Relaxed structures from a DFT study of these cases:
- HfCl4 adsorbed on a full inhibitor layer of butyltrihydroxysilane (bound by Si(nBu)(OH)3 + NH2* → SiC4H11O3* + NH3; 3.4 per nm²) on amorphous Si3N4 with 4.3 NH2 and 4.3 NH per nm²
- the reaction [C4H10O3Si]H* + HfCl4 → [C4H10O3Si]HfCl3* + HCl at a full inhibitor layer of butyltrihydroxysilane (bound by Si(nBu)(OH)3 + NH2* → SiC4H11O3* + NH3; 3.4 per nm²) on amorphous Si3N4 with 4.3 NH2 and 4.3 NH per nm²
- the reaction N-H* + HfCl4 → N-HfCl3* + HCl at a full inhibitor layer of butyltrihydroxysilane (bound by Si(nBu)(OH)3 + NH2* → SiC4H11O3* + NH3; 3.4 per nm²) on amorphous Si3N4 with 4.3 NH2 and 4.3 NH per nm²
- HfCl4 adsorbed on a full inhibitor layer of butyltrihydroxysilane (bound by Si(nBu)(OH)3 + NH2* → SiC4H11O3* + NH3; 3.4 per nm²), less one molecule per cell, on amorphous Si3N4 with 4.3 NH2 and 4.3 NH per nm²
- the reaction N-H* + HfCl4 → N-HfCl3* + HCl at a full inhibitor layer of butyltrihydroxysilane (bound by Si(nBu)(OH)3 + NH2* → SiC4H11O3* + NH3; 3.4 per nm²), less one molecule per cell, on amorphous Si3N4 with 4.3 NH2 and 4.3 NH per nm²
- the reaction [C4H10O3Si]H* + HfCl4 → [C4H10O3Si]HfCl3* + HCl at a full inhibitor layer of butyltrihydroxysilane (bound by Si(nBu)(OH)3 + NH2* → SiC4H11O3* + NH3; 3.4 per nm²), less one molecule per cell, on amorphous Si3N4 with 4.3 NH2 and 4.3 NH per nm²

They can include metastable forms and reference structures, such as a clean host or a free molecule. Learned potentials proposed many of the starting structures, and made any amorphous part.

A slab (C12H55N43O9Si34), relaxed in r2SCAN+rVV10 with the first 39 atoms held:
153
Lattice="10.7284 0 0 0.5929 10.8538 0 0 0 27.5" pbc="T T F"
H 2.188 4.547 6
H 5.754 2.33 6.18
H 10.494 4.261 6.169
H 3.997 7.335 6.398
H 6.981 8.052 6.417
H 3.483 2.948 6.589
H 6.258 10.457 6.727
H 5.228 4.859 6.786
Si 1.007 4.577 6.898
H 1.956 8.568 7.009
H 10.335 1.802 7.178
N 3.734 6.919 7.282
Si 5.192 1.868 7.478
N 3.711 2.662 7.536
N 8.811 6.255 7.483
H 2.967 10.382 7.474
N 5.474 0.144 7.553
H 8.732 0.884 7.605
H 11.187 8.916 7.608
N 0.959 6.191 7.706
Si 7.428 7.49 7.714
N 8.138 0.096 7.828
Si 4.791 5.75 7.882
Si 2.231 7.385 7.867
N 10.335 8.554 8.019
N 1.193 3.546 8.275
Si 10.277 6.88 8.401
N 3.258 10.443 8.433
Si 10.619 2.415 8.501
N 6.178 6.616 8.522
Si 6.697 0.455 8.707
N 6.376 2.136 8.839
Si 2.889 3.427 8.774
Si 9.291 9.658 8.783
Si 8.696 4.95 8.914
N 7.897 8.588 8.904
N 9.094 3.269 8.985
N 3.942 4.813 9.137
N 2.371 7.853 9.543
Si 2.264 0.795 9.616
N 0.546 1.144 9.558
Si 3.481 9.26 9.634
Si 7.494 3.029 9.85
N 9.788 5.972 9.786
N 7.276 4.747 9.896
N 3.089 2.256 9.992
N 4.979 8.637 9.99
Si 6.629 8.939 10.017
Si 6.41 6.198 10.218
N 7.1 10.541 10.336
N 9.646 10.542 10.298
Si 3.923 5.072 10.824
N 3.407 10.556 10.821
Si 10.523 0.279 10.886
Si 1.988 7.051 11.09
N 4.998 6.268 11.226
N 6.933 7.64 11.155
N 2.3 5.326 11.279
Si 10.029 5.748 11.445
N 7.78 2.462 11.471
Si 8.428 10.351 11.496
Si 3.653 2.438 11.624
N 4.637 3.778 11.611
Si 4.799 7.938 11.623
N 0.966 9.686 11.593
N 0.399 7.044 11.72
N 10.497 4.108 11.796
N 3.07 7.979 12.14
N 4.722 1.258 12.259
N 10.469 1.352 12.266
Si 9.414 2.768 12.284
Si 1.418 4.233 12.343
N 8.982 8.852 12.284
Si 4.353 10.706 12.284
Si 10.644 8.555 12.361
N 2.195 2.686 12.547
H 5.067 4.024 12.499
N 8.716 6.045 12.502
Si 7.929 7.533 12.544
Si 6.439 1.763 12.579
N 5.195 9.274 12.677
Si 2.148 9.348 12.801
N 7.337 0.344 12.882
Si 1.251 1.404 13.22
H 8.558 5.352 13.226
H 6.067 9.382 13.17
N 2.902 10.82 13.333
H 3.372 6.843 13.707
O 1.333 4.89 13.839
N 0.865 8.743 13.845
H 7.978 10.725 13.784
N 6.207 2.84 13.867
N 9.046 3.211 13.922
O 7.125 7.667 13.947
H 6.927 3.472 14.179
H 5.364 2.862 14.422
H 9.875 3.576 14.381
O 3.591 6.235 14.439
H 8.687 2.456 14.497
H 1.001 7.953 14.466
O 0.862 1.762 14.77
H 10.919 9.897 14.912
Si 2.427 5.25 15.008
H 2.695 3.091 15.432
O 7.982 9.726 15.421
O 3.234 3.89 15.458
Si 7.418 8.197 15.481
H 5.088 8.645 15.629
H 8.904 9.965 15.64
H 2.993 10.603 15.573
O 10.6 10.59 15.567
H 0.546 6.488 15.927
Si 0.492 0.737 16.026
O 8.632 7.301 16.131
C 5.78 8.162 16.333
C 1.435 6.023 16.378
H 5.42 7.128 16.391
O 2.458 10.765 16.364
H 8.429 6.421 16.453
H 2.568 7.853 16.64
H 1.03 5.22 17.008
H 9.91 2.426 17.165
C 2.146 7.054 17.26
C 10.686 1.72 17.491
H 1.657 3.073 17.459
H 6.076 9.874 17.62
C 5.705 8.846 17.701
H 3.002 6.59 17.767
H 11.109 8.156 17.767
H 4.657 8.925 18.008
H 10.193 1.047 18.201
C 1.097 2.473 18.186
C 1.209 7.668 18.295
H 7.545 8.072 18.521
H 1.817 1.751 18.584
H 2.329 9.489 18.635
H 6.136 7.078 18.844
C 6.484 8.117 18.791
H 10.626 4.108 18.902
H 0.76 6.864 18.889
H 2.311 4.745 19.246
C 1.902 8.665 19.212
C 0.622 3.39 19.307
H 2.716 8.187 19.765
H 1.208 9.085 19.943
H 10.805 2.797 20.05
C 1.77 4.135 19.974
H 6.694 9.809 20.129
C 6.331 8.779 20.154
H 2.485 3.436 20.413
H 5.282 8.81 20.456
H 1.417 4.797 20.766
H 6.887 8.248 20.927

A slab (C12H55N43O9Si34), relaxed in r2SCAN+rVV10 with the first 39 atoms held:
153
Lattice="10.7284 0 0 0.5929 10.8538 0 0 0 27.5" pbc="T T F"
H 2.188 4.547 6
H 5.754 2.33 6.18
H 10.494 4.261 6.169
H 3.997 7.335 6.398
H 6.981 8.052 6.417
H 3.483 2.948 6.589
H 6.258 10.457 6.727
H 5.228 4.859 6.786
Si 1.007 4.577 6.898
H 1.956 8.568 7.009
H 10.335 1.802 7.178
N 3.734 6.919 7.282
Si 5.192 1.868 7.478
N 3.711 2.662 7.536
N 8.811 6.255 7.483
H 2.967 10.382 7.474
N 5.474 0.144 7.553
H 8.732 0.884 7.605
H 11.187 8.916 7.608
N 0.959 6.191 7.706
Si 7.428 7.49 7.714
N 8.138 0.096 7.828
Si 4.791 5.75 7.882
Si 2.231 7.385 7.867
N 10.335 8.554 8.019
N 1.193 3.546 8.275
Si 10.277 6.88 8.401
N 3.258 10.443 8.433
Si 10.619 2.415 8.501
N 6.178 6.616 8.522
Si 6.697 0.455 8.707
N 6.376 2.136 8.839
Si 2.889 3.427 8.774
Si 9.291 9.658 8.783
Si 8.696 4.95 8.914
N 7.897 8.588 8.904
N 9.094 3.269 8.985
N 3.942 4.813 9.137
N 2.371 7.853 9.543
Si 2.263 0.793 9.621
N 0.545 1.147 9.564
Si 3.479 9.259 9.633
N 9.793 5.971 9.776
Si 7.492 3.032 9.85
N 7.273 4.749 9.891
N 3.09 2.259 9.996
N 4.975 8.636 9.993
Si 6.625 8.936 10.016
Si 6.411 6.2 10.22
N 7.098 10.538 10.339
N 9.642 10.543 10.297
Si 3.929 5.066 10.825
N 3.404 10.549 10.821
Si 10.516 0.284 10.892
Si 1.996 7.052 11.091
N 4.995 6.269 11.226
N 6.928 7.643 11.16
N 2.312 5.325 11.291
Si 10.039 5.745 11.427
N 7.769 2.484 11.483
Si 8.425 10.315 11.49
Si 3.66 2.434 11.627
N 4.65 3.777 11.632
Si 4.802 7.939 11.629
N 0.965 9.687 11.586
N 10.504 4.096 11.75
N 0.408 7.038 11.715
N 4.727 1.238 12.229
N 3.065 7.979 12.152
N 10.457 1.364 12.273
Si 9.407 2.79 12.281
Si 1.408 4.225 12.328
N 8.992 8.829 12.267
Si 4.35 10.695 12.285
Si 10.652 8.546 12.355
H 5.026 4.065 12.531
N 8.714 6.027 12.459
Si 7.937 7.519 12.545
Si 6.443 1.734 12.563
N 2.204 2.693 12.554
N 5.194 9.264 12.692
Si 2.138 9.363 12.808
N 7.278 0.27 12.873
Si 1.25 1.413 13.224
H 8.583 5.306 13.161
H 6.056 9.379 13.207
N 2.896 10.834 13.33
H 3.19 6.906 13.713
H 7.755 0.12 13.755
O 1.24 4.882 13.817
N 0.85 8.769 13.838
N 9.04 3.295 13.908
N 6.276 2.689 13.958
H 6.543 3.662 14.017
O 7.185 7.663 13.975
H 8.395 2.701 14.425
H 9.906 3.376 14.435
H 5.413 2.573 14.473
O 5.865 5.455 14.495
H 4.914 5.7 14.483
O 3.35 6.363 14.52
H 0.971 8.038 14.527
O 0.848 1.807 14.76
H 10.634 10.037 14.786
H 8.458 4.976 15.119
Si 2.19 5.327 15.061
Si 6.855 6.567 15.171
H 4.388 0.443 15.273
O 10.296 10.804 15.307
H 2.591 3.2 15.545
H 4.766 8.677 15.494
H 6.996 9.824 15.519
O 3.049 4.046 15.611
O 8.218 5.779 15.607
H 10.993 6.611 15.829
H 2.708 10.567 15.825
Si 0.195 0.827 15.942
C 4.936 0.395 16.221
H 5.61 1.251 16.262
C 1.108 6.122 16.335
C 6.291 9.937 16.349
C 5.364 8.729 16.413
O 2.018 10.737 16.477
C 6.117 7.409 16.643
H 2.313 7.891 16.693
H 9.557 2.59 16.905
H 0.629 5.33 16.925
H 4.205 0.503 17.027
H 5.444 6.662 17.08
H 4.651 8.885 17.23
C 10.277 1.871 17.317
C 1.805 7.113 17.274
H 6.902 9.96 17.259
H 1.266 3.193 17.439
H 6.905 7.562 17.39
H 10.838 8.359 17.671
H 2.595 6.598 17.836
H 9.693 1.228 17.985
C 0.629 2.608 18.113
C 0.839 7.778 18.247
H 1.295 1.878 18.585
H 10.117 4.262 18.697
H 2.104 9.463 18.731
H 10.998 7.004 18.773
C 10.79 3.542 19.176
C 1.545 8.681 19.248
H 1.77 4.872 19.267
H 10.17 2.962 19.867
C 1.15 4.278 19.944
H 2.246 8.109 19.862
H 0.835 9.164 19.922
H 1.809 3.576 20.459
H 0.731 4.954 20.691

A slab (C12H55N43O9Si34), relaxed in r2SCAN+rVV10 with the first 39 atoms held:
153
Lattice="10.7284 0 0 0.5929 10.8538 0 0 0 27.5" pbc="T T F"
H 2.188 4.547 6
H 5.754 2.33 6.18
H 10.494 4.261 6.169
H 3.997 7.335 6.398
H 6.981 8.052 6.417
H 3.483 2.948 6.589
H 6.258 10.457 6.727
H 5.228 4.859 6.786
Si 1.007 4.577 6.898
H 1.956 8.568 7.009
H 10.335 1.802 7.178
N 3.734 6.919 7.282
Si 5.192 1.868 7.478
N 3.711 2.662 7.536
N 8.811 6.255 7.483
H 2.967 10.382 7.474
N 5.474 0.144 7.553
H 8.732 0.884 7.605
H 11.187 8.916 7.608
N 0.959 6.191 7.706
Si 7.428 7.49 7.714
N 8.138 0.096 7.828
Si 4.791 5.75 7.882
Si 2.231 7.385 7.867
N 10.335 8.554 8.019
N 1.193 3.546 8.275
Si 10.277 6.88 8.401
N 3.258 10.443 8.433
Si 10.619 2.415 8.501
N 6.178 6.616 8.522
Si 6.697 0.455 8.707
N 6.376 2.136 8.839
Si 2.889 3.427 8.774
Si 9.291 9.658 8.783
Si 8.696 4.95 8.914
N 7.897 8.588 8.904
N 9.094 3.269 8.985
N 3.942 4.813 9.137
N 2.371 7.853 9.543
N 0.538 1.139 9.548
Si 2.259 0.795 9.615
Si 3.491 9.257 9.63
Si 7.5 3.032 9.84
N 9.799 5.959 9.788
N 7.278 4.745 9.897
N 3.062 2.269 10.01
N 4.985 8.625 10.016
Si 6.642 8.907 10.045
Si 6.42 6.199 10.214
N 9.628 10.538 10.307
N 7.087 10.527 10.352
Si 3.922 5.087 10.828
N 3.43 10.558 10.801
Si 10.511 0.285 10.878
Si 1.97 7.055 11.094
N 7.049 7.574 11.101
N 5.012 6.278 11.239
N 2.297 5.33 11.283
N 7.792 2.504 11.469
Si 10.045 5.76 11.45
Si 8.408 10.332 11.506
Si 3.633 2.445 11.643
N 4.614 3.788 11.625
Si 4.705 7.933 11.627
N 0.967 9.701 11.572
N 11.113 7.068 11.729
N 10.522 4.128 11.831
N 3.037 7.984 12.12
N 4.741 1.267 12.228
N 10.467 1.363 12.25
Si 9.437 2.783 12.278
N 8.976 8.866 12.341
Si 4.38 10.705 12.254
Si 1.447 4.249 12.384
Si 10.652 8.591 12.386
Si 6.442 1.789 12.532
H 5.062 4.011 12.512
N 2.194 2.688 12.616
N 8.805 6.072 12.606
Si 7.925 7.531 12.551
N 5.261 9.269 12.595
Si 2.16 9.366 12.779
N 7.307 0.345 12.898
H 8.364 5.271 13.049
Si 1.246 1.371 13.257
N 2.934 10.827 13.298
H 8.036 0.416 13.618
H 5.487 9.173 13.578
N 6.201 2.875 13.827
N 0.903 8.767 13.827
N 9.023 3.204 13.913
O 1.455 4.935 13.863
O 7.088 7.548 13.953
H 6.976 3.405 14.198
H 7.061 10.368 14.307
H 9.812 3.618 14.395
H 9.905 6.128 14.368
H 1.119 7.946 14.38
H 8.71 2.426 14.487
H 5.504 2.64 14.518
O 0.711 1.602 14.789
O 9.178 0.28 15.112
O 6.684 9.917 15.097
O 10.354 6.212 15.233
Si 1.157 5.579 15.306
Si 7.232 8.406 15.355
H 1.219 9.558 15.409
H 9.442 10.246 15.366
O 2.25 6.792 15.509
H 9.414 7.786 15.716
O 8.821 8.557 15.753
Si 10.606 0.651 15.856
O 1.271 10.131 16.206
H 5.701 6.74 16.286
H 2.108 3.65 16.363
H 2.323 7.206 16.374
H 4.407 8.865 16.418
H 0.41 3.763 16.721
C 1.327 4.353 16.672
C 6.18 7.644 16.679
C 5.114 8.61 17.217
H 9.801 2.468 17.333
C 10.221 1.466 17.473
H 6.828 7.316 17.5
H 5.58 9.56 17.497
H 9.383 0.868 17.859
H 2.62 5.43 18.032
H 0.585 6.824 17.977
H 1.49 2.002 18.131
C 1.644 4.933 18.054
H 2.552 9.253 18.13
H 3.887 7.109 18.152
C 4.349 8.068 18.417
C 0.611 1.473 18.515
H 10.326 5.464 18.458
C 0.594 5.906 18.58
H 0.94 0.444 18.688
H 1.75 4.115 18.773
C 3.292 9.048 18.908
H 5.058 7.839 19.221
H 3.752 10.005 19.171
H 10.585 3.125 19.669
C 0.185 2.092 19.841
H 2.768 8.68 19.792
C 0.829 6.257 20.043
H 10.034 1.557 20.216
H 1.842 6.637 20.191
H 10.858 7.016 20.397
H 2.177 2.6 20.54
H 0.716 5.372 20.673
C 1.29 2.062 20.887
H 1.595 1.035 21.1
H 0.972 2.518 21.826

A slab (C12Cl4H55HfN43O9Si34), relaxed in r2SCAN+rVV10 with the first 39 atoms held:
158
Lattice="10.7284 0 0 0.5929 10.8538 0 0 0 27.5" pbc="T T F"
H 2.188 4.547 6
H 5.754 2.33 6.18
H 10.494 4.261 6.169
H 3.997 7.335 6.398
H 6.981 8.052 6.417
H 3.483 2.948 6.589
H 6.258 10.457 6.727
H 5.228 4.859 6.786
Si 1.007 4.577 6.898
H 1.956 8.568 7.009
H 10.335 1.802 7.178
N 3.734 6.919 7.282
Si 5.192 1.868 7.478
N 3.711 2.662 7.536
N 8.811 6.255 7.483
H 2.967 10.382 7.474
N 5.474 0.144 7.553
H 8.732 0.884 7.605
H 11.187 8.916 7.608
N 0.959 6.191 7.706
Si 7.428 7.49 7.714
N 8.138 0.096 7.828
Si 4.791 5.75 7.882
Si 2.231 7.385 7.867
N 10.335 8.554 8.019
N 1.193 3.546 8.275
Si 10.277 6.88 8.401
N 3.258 10.443 8.433
Si 10.619 2.415 8.501
N 6.178 6.616 8.522
Si 6.697 0.455 8.707
N 6.376 2.136 8.839
Si 2.889 3.427 8.774
Si 9.291 9.658 8.783
Si 8.696 4.95 8.914
N 7.897 8.588 8.904
N 9.094 3.269 8.985
N 3.942 4.813 9.137
N 2.371 7.853 9.543
Si 2.281 0.805 9.617
N 0.565 1.169 9.554
Si 3.477 9.262 9.635
N 9.781 5.985 9.79
Si 7.491 3.026 9.853
N 7.278 4.743 9.906
N 3.097 2.276 10.004
N 4.973 8.637 10.023
Si 6.626 8.897 10.031
Si 6.413 6.195 10.225
N 7.092 10.514 10.333
N 9.657 10.594 10.255
Si 3.925 5.07 10.838
N 3.429 10.561 10.807
Si 10.532 0.324 10.873
Si 1.987 7.055 11.106
N 6.987 7.594 11.136
N 4.993 6.278 11.232
N 2.314 5.333 11.327
Si 8.449 10.298 11.388
N 7.75 2.468 11.483
Si 10.039 5.777 11.452
N 0.985 9.711 11.499
Si 3.639 2.441 11.647
Si 4.735 7.942 11.639
N 4.632 3.795 11.706
N 0.405 7.07 11.742
N 10.527 4.131 11.758
N 4.753 1.249 12.165
N 3.041 7.991 12.158
N 8.986 8.859 12.208
N 10.419 1.377 12.261
Si 9.412 2.84 12.284
Si 10.657 8.617 12.329
Si 4.364 10.717 12.272
Si 1.423 4.22 12.382
Si 6.415 1.78 12.584
N 2.182 2.664 12.57
H 4.853 4.141 12.64
N 8.781 6.097 12.588
Si 7.921 7.56 12.569
N 5.263 9.292 12.626
N 7.407 0.314 12.848
Si 2.137 9.415 12.767
H 8.471 5.279 13.128
N 2.324 0.002 13.301
Si 1.221 1.395 13.274
H 8.246 0.598 13.379
H 5.429 9.151 13.617
H 7.524 10.543 13.55
N 8.947 3.418 13.812
N 0.825 8.918 13.783
O 1.341 4.743 13.913
O 7.174 7.783 13.99
H 2.745 7.047 14.06
N 6.39 2.28 14.178
H 9.967 6.277 14.223
H 8.093 3.084 14.26
H 5.773 3.058 14.395
H 9.676 3.628 14.481
H 0.934 8.181 14.465
O 0.626 1.691 14.754
O 10.473 6.478 15.031
O 2.419 6.897 14.961
Cl 5.07 5.129 15.142
O 7.034 10.217 15.101
Si 1.247 5.774 15.163
O 8.929 0.622 15.418
Si 7.434 8.654 15.396
H 1.065 9.773 15.452
H 9.43 10.49 15.498
H 4.545 7.906 15.65
H 9.611 7.951 15.629
O 9.052 8.751 15.636
H 6.015 4.509 15.857
Si 10.523 0.93 15.968
Hf 6.598 1.172 16.045
O 1.033 10.325 16.25
H 4.86 9.46 16.416
Cl 4.321 1.463 16.528
C 4.932 8.376 16.559
H 6.511 6.894 16.838
C 6.406 7.981 16.754
Cl 7.378 3.398 16.877
C 1.395 5.144 16.874
H 0.895 4.181 16.98
H 2.456 4.963 17.07
H 9.5 5.882 17.206
H 10.15 2.882 17.416
H 2.997 8.248 17.442
C 10.544 1.869 17.538
H 1.928 2.351 17.464
H 0.964 7.189 17.549
C 4.023 7.995 17.724
H 6.797 8.412 17.68
C 0.802 6.157 17.887
H 4.051 6.908 17.87
Cl 7.234 0.144 18.118
H 9.835 1.367 18.207
C 1.223 1.875 18.152
C 10.041 5.951 18.155
H 1.577 0.844 18.261
H 9.522 8.031 18.5
H 9.896 4.985 18.651
H 1.348 6.077 18.832
H 4.4 9.797 18.863
C 9.448 7.065 19.007
C 4.379 8.714 19.019
H 8.394 6.881 19.224
H 3.384 3.159 19.348
H 0.911 3.596 19.406
H 5.361 8.419 19.396
C 1.301 2.576 19.502
H 3.65 8.5 19.802
C 2.727 2.617 20.034
H 9.973 7.152 19.961
H 3.135 1.609 20.14
H 0.644 2.065 20.213
H 2.782 3.105 21.009

A slab (C12Cl3H54HfN43O9Si34), relaxed in r2SCAN+rVV10 with the first 39 atoms held:
156
Lattice="10.7284 0 0 0.5929 10.8538 0 0 0 27.5" pbc="T T F"
H 2.188 4.547 6
H 5.754 2.33 6.18
H 10.494 4.261 6.169
H 3.997 7.335 6.398
H 6.981 8.052 6.417
H 3.483 2.948 6.589
H 6.258 10.457 6.727
H 5.228 4.859 6.786
Si 1.007 4.577 6.898
H 1.956 8.568 7.009
H 10.335 1.802 7.178
N 3.734 6.919 7.282
Si 5.192 1.868 7.478
N 3.711 2.662 7.536
N 8.811 6.255 7.483
H 2.967 10.382 7.474
N 5.474 0.144 7.553
H 8.732 0.884 7.605
H 11.187 8.916 7.608
N 0.959 6.191 7.706
Si 7.428 7.49 7.714
N 8.138 0.096 7.828
Si 4.791 5.75 7.882
Si 2.231 7.385 7.867
N 10.335 8.554 8.019
N 1.193 3.546 8.275
Si 10.277 6.88 8.401
N 3.258 10.443 8.433
Si 10.619 2.415 8.501
N 6.178 6.616 8.522
Si 6.697 0.455 8.707
N 6.376 2.136 8.839
Si 2.889 3.427 8.774
Si 9.291 9.658 8.783
Si 8.696 4.95 8.914
N 7.897 8.588 8.904
N 9.094 3.269 8.985
N 3.942 4.813 9.137
N 2.371 7.853 9.543
Si 2.279 0.803 9.617
N 0.564 1.167 9.555
Si 3.479 9.262 9.635
N 9.78 5.985 9.789
Si 7.491 3.026 9.855
N 7.277 4.742 9.903
N 3.099 2.273 10
N 4.974 8.632 10.02
Si 6.629 8.897 10.033
Si 6.416 6.195 10.224
N 7.09 10.514 10.334
N 9.653 10.594 10.261
Si 3.923 5.073 10.836
N 3.433 10.561 10.806
Si 10.53 0.323 10.877
Si 1.983 7.055 11.104
N 6.998 7.589 11.128
N 4.998 6.275 11.239
N 2.313 5.332 11.327
Si 10.039 5.776 11.449
Si 8.442 10.309 11.398
N 7.749 2.476 11.49
N 0.984 9.711 11.508
Si 3.637 2.433 11.644
Si 4.73 7.941 11.636
N 4.628 3.79 11.696
N 10.525 4.127 11.745
N 0.402 7.072 11.737
N 4.756 1.25 12.17
N 3.04 7.987 12.156
N 8.983 8.868 12.219
N 10.419 1.375 12.264
Si 9.413 2.839 12.286
Si 10.654 8.617 12.333
Si 4.366 10.716 12.275
Si 1.418 4.21 12.371
Si 6.412 1.8 12.604
N 2.18 2.656 12.565
H 4.854 4.125 12.629
N 8.786 6.097 12.588
Si 7.924 7.559 12.565
N 5.265 9.289 12.617
Si 2.139 9.408 12.772
N 7.394 0.325 12.859
H 8.495 5.283 13.144
Si 1.22 1.389 13.28
N 2.918 10.849 13.304
H 8.236 0.602 13.391
H 5.465 9.153 13.601
H 7.513 10.554 13.572
N 8.973 3.425 13.819
N 0.833 8.897 13.786
O 1.324 4.719 13.905
H 2.762 7.017 14.036
O 7.156 7.765 13.978
N 6.403 2.314 14.194
H 10.008 6.28 14.249
H 8.149 3.062 14.297
H 5.969 3.189 14.466
H 9.722 3.629 14.468
H 0.919 8.155 14.465
O 0.632 1.677 14.762
O 2.495 6.817 14.947
O 10.525 6.484 15.048
O 7.032 10.209 15.082
Si 1.281 5.742 15.164
O 8.945 0.593 15.415
Si 7.423 8.647 15.383
H 1.076 9.753 15.447
H 9.44 10.462 15.492
H 4.527 7.909 15.592
O 9.043 8.73 15.618
H 9.602 7.932 15.652
Si 10.533 0.905 15.977
Hf 6.618 1.174 16.081
O 1.053 10.301 16.248
H 4.864 9.437 16.399
C 4.917 8.349 16.517
Cl 4.336 1.473 16.573
H 6.469 6.826 16.715
C 6.383 7.919 16.705
Cl 7.486 3.283 16.903
C 1.423 5.088 16.867
H 0.918 4.126 16.954
H 2.48 4.895 17.074
H 9.526 5.784 17.204
H 10.163 2.844 17.432
H 2.972 8.208 17.372
H 1.936 2.294 17.549
C 10.547 1.828 17.555
H 0.973 7.124 17.558
C 3.994 7.956 17.666
H 6.768 8.28 17.662
H 4.023 6.869 17.807
C 0.822 6.088 17.889
Cl 7.219 0.009 18.091
H 9.814 1.33 18.201
C 1.205 1.822 18.212
C 10.064 5.864 18.153
H 1.55 0.791 18.338
H 9.516 7.939 18.493
H 9.929 4.899 18.651
H 1.37 6.008 18.833
H 4.33 9.753 18.824
C 9.453 6.972 19
C 4.328 8.669 18.97
H 8.401 6.773 19.212
H 0.853 3.552 19.44
H 5.311 8.389 19.352
H 3.324 3.098 19.499
C 1.232 2.531 19.56
H 3.597 8.433 19.745
H 9.972 7.068 19.957
H 0.539 2.03 20.245
C 2.631 2.568 20.157
H 3.024 1.558 20.292
H 2.642 3.065 21.129

A slab (C12H55N43O9Si34), relaxed in r2SCAN+rVV10 with the first 39 atoms held:
153
Lattice="10.7284 0 0 0.5929 10.8538 0 0 0 27.5" pbc="T T F"
H 2.188 4.547 6
H 5.754 2.33 6.18
H 10.494 4.261 6.169
H 3.997 7.335 6.398
H 6.981 8.052 6.417
H 3.483 2.948 6.589
H 6.258 10.457 6.727
H 5.228 4.859 6.786
Si 1.007 4.577 6.898
H 1.956 8.568 7.009
H 10.335 1.802 7.178
N 3.734 6.919 7.282
Si 5.192 1.868 7.478
N 3.711 2.662 7.536
N 8.811 6.255 7.483
H 2.967 10.382 7.474
N 5.474 0.144 7.553
H 8.732 0.884 7.605
H 11.187 8.916 7.608
N 0.959 6.191 7.706
Si 7.428 7.49 7.714
N 8.138 0.096 7.828
Si 4.791 5.75 7.882
Si 2.231 7.385 7.867
N 10.335 8.554 8.019
N 1.193 3.546 8.275
Si 10.277 6.88 8.401
N 3.258 10.443 8.433
Si 10.619 2.415 8.501
N 6.178 6.616 8.522
Si 6.697 0.455 8.707
N 6.376 2.136 8.839
Si 2.889 3.427 8.774
Si 9.291 9.658 8.783
Si 8.696 4.95 8.914
N 7.897 8.588 8.904
N 9.094 3.269 8.985
N 3.942 4.813 9.137
N 2.371 7.853 9.543
Si 2.269 0.796 9.618
N 0.55 1.144 9.557
Si 3.481 9.262 9.631
Si 7.496 3.026 9.849
N 9.797 5.964 9.786
N 7.279 4.744 9.902
N 3.093 2.257 9.992
N 4.978 8.641 10
Si 6.635 8.932 10.027
Si 6.411 6.195 10.211
N 7.1 10.539 10.337
N 9.643 10.545 10.302
Si 3.917 5.079 10.824
N 3.419 10.555 10.82
Si 10.525 0.276 10.882
Si 1.97 7.052 11.092
N 6.973 7.61 11.117
N 4.998 6.275 11.222
N 2.292 5.33 11.28
Si 10.028 5.748 11.449
N 7.786 2.459 11.471
Si 8.423 10.361 11.503
Si 3.659 2.445 11.622
N 4.636 3.789 11.613
Si 4.757 7.935 11.613
N 0.972 9.682 11.581
N 0.385 7.051 11.733
N 10.497 4.109 11.811
N 3.053 7.968 12.146
N 4.734 1.267 12.253
N 10.482 1.349 12.262
Si 9.421 2.757 12.288
N 8.973 8.861 12.297
Si 4.38 10.708 12.275
Si 1.419 4.236 12.356
Si 10.64 8.57 12.374
N 2.2 2.69 12.54
H 5.051 4.041 12.506
N 8.738 6.059 12.535
Si 7.913 7.541 12.523
Si 6.446 1.773 12.59
N 5.252 9.276 12.615
Si 2.154 9.358 12.796
N 7.372 0.373 12.901
H 8.373 5.27 13.06
Si 1.267 1.404 13.213
N 2.926 10.822 13.33
H 5.731 9.154 13.496
H 3.434 6.752 13.685
N 0.869 8.785 13.842
H 7.924 10.698 13.766
N 6.193 2.849 13.876
N 9.034 3.193 13.922
O 1.355 4.887 13.863
O 7.104 7.652 13.939
H 6.919 3.45 14.231
O 3.709 6.089 14.344
H 5.33 2.885 14.401
H 9.851 3.569 14.394
H 8.681 2.429 14.49
H 0.958 8.035 14.517
H 9.472 6.498 14.714
O 0.871 1.779 14.756
H 10.851 9.96 14.848
Si 2.527 5.166 14.989
O 9.369 7.266 15.289
H 2.703 2.998 15.416
O 3.289 3.764 15.381
Si 7.845 7.89 15.405
O 10.508 10.662 15.479
O 8.007 9.486 15.674
H 8.895 9.897 15.71
H 2.898 10.594 15.689
Si 0.395 0.788 15.998
H 0.813 6.513 16.102
H 6.41 6.145 16.316
C 1.703 5.972 16.444
O 2.312 10.781 16.434
H 2.981 7.712 16.581
C 6.775 7.109 16.691
H 5.881 7.74 16.771
H 9.669 2.405 17.096
H 1.315 5.187 17.107
C 2.595 6.929 17.245
C 10.505 1.774 17.424
H 9.219 5.956 17.378
H 3.477 6.397 17.621
H 0.564 2.46 17.756
H 7.933 4.856 17.84
H 0.989 8.122 18.017
C 8.438 5.788 18.124
C 7.428 6.932 18.07
H 9.275 0.194 18.244
C 1.862 7.585 18.409
H 7.922 7.862 18.374
C 10.056 0.881 18.59
H 3.09 9.359 18.556
H 6.651 6.748 18.821
H 0.165 0.251 18.911
H 1.47 6.803 19.07
C 2.747 8.542 19.194
H 8.703 2.305 19.458
H 9.811 4.829 19.508
C 9.074 5.634 19.498
H 3.626 8.026 19.589
C 9.533 1.668 19.785
H 9.582 6.554 19.795
H 2.213 8.98 20.04
H 10.317 2.347 20.138
H 8.323 5.407 20.26
H 8.282 0.094 20.593
C 9.079 0.765 20.923
H 9.904 0.146 21.282
H 8.701 1.341 21.768
